Relaxed surfaces of Ca2GeO4 (Pnma)

Miller indices refer to the conventional cell with roughly a = 11.4 Å, b = 6.8 Å, c = 5.2 Å. A slab's termination, or an adsorbate's site, needn't be the most stable one. Unless it was free, the lattice is the bulk crystal's, which may come from another functional.

A (100) slab (16 Ca, 8 Ge and 32 O atoms), relaxed in r2SCAN with the first 34 atoms held:
56
Lattice="5.2378 0 0 0 6.7784 0 0 0 37.1209" pbc="T T F"
O 1.486 3.686 11.884
O 1.486 6.481 11.884
Ca 2.578 1.695 12.529
Ca 5.197 5.084 13.204
O 4.105 0.297 13.85
O 4.105 3.092 13.85
Ge 4.873 1.695 14.619
O 1.379 1.695 14.657
O 1.113 5.084 15.188
Ca 2.619 0 15.714
Ca 2.619 3.389 15.714
O 4.125 1.695 16.239
Ge 0.365 5.084 16.808
O 3.858 5.084 16.77
O 1.133 3.686 17.578
O 1.133 6.481 17.578
Ca 0.041 1.695 18.223
Ca 2.66 5.084 18.898
O 3.752 0.297 19.543
O 3.752 3.092 19.543
Ge 2.984 1.695 20.313
O 1.239 1.695 20.351
O 1.506 5.084 20.882
Ca 0 0 21.407
Ca 0 3.389 21.407
O 3.732 1.695 21.933
Ge 2.254 5.084 22.502
O 3.998 5.084 22.463
O 1.486 3.686 23.271
O 1.486 6.481 23.271
Ca 2.578 1.695 23.917
Ca 5.197 5.084 24.592
O 4.105 0.297 25.237
O 4.105 3.092 25.237
Ca 2.774 5.084 7.824
O 3.684 0.218 8.211
O 3.684 3.171 8.211
Ge 3.021 1.695 8.928
O 1.302 1.695 9.108
O 1.462 5.084 9.507
Ca 0.021 0.046 10.019
Ca 0.021 3.343 10.019
O 3.785 1.695 10.556
O 3.989 5.084 11.04
Ge 2.251 5.084 11.134
Ge 4.87 1.695 25.987
O 1.37 1.695 26.08
O 1.166 5.084 26.565
Ca 2.64 3.435 27.102
Ca 2.64 6.733 27.102
O 4.081 1.695 27.614
O 3.921 5.084 28.013
Ge 0.402 5.084 28.193
O 1.065 3.607 28.91
O 1.065 6.56 28.91
Ca 0.155 1.695 29.297
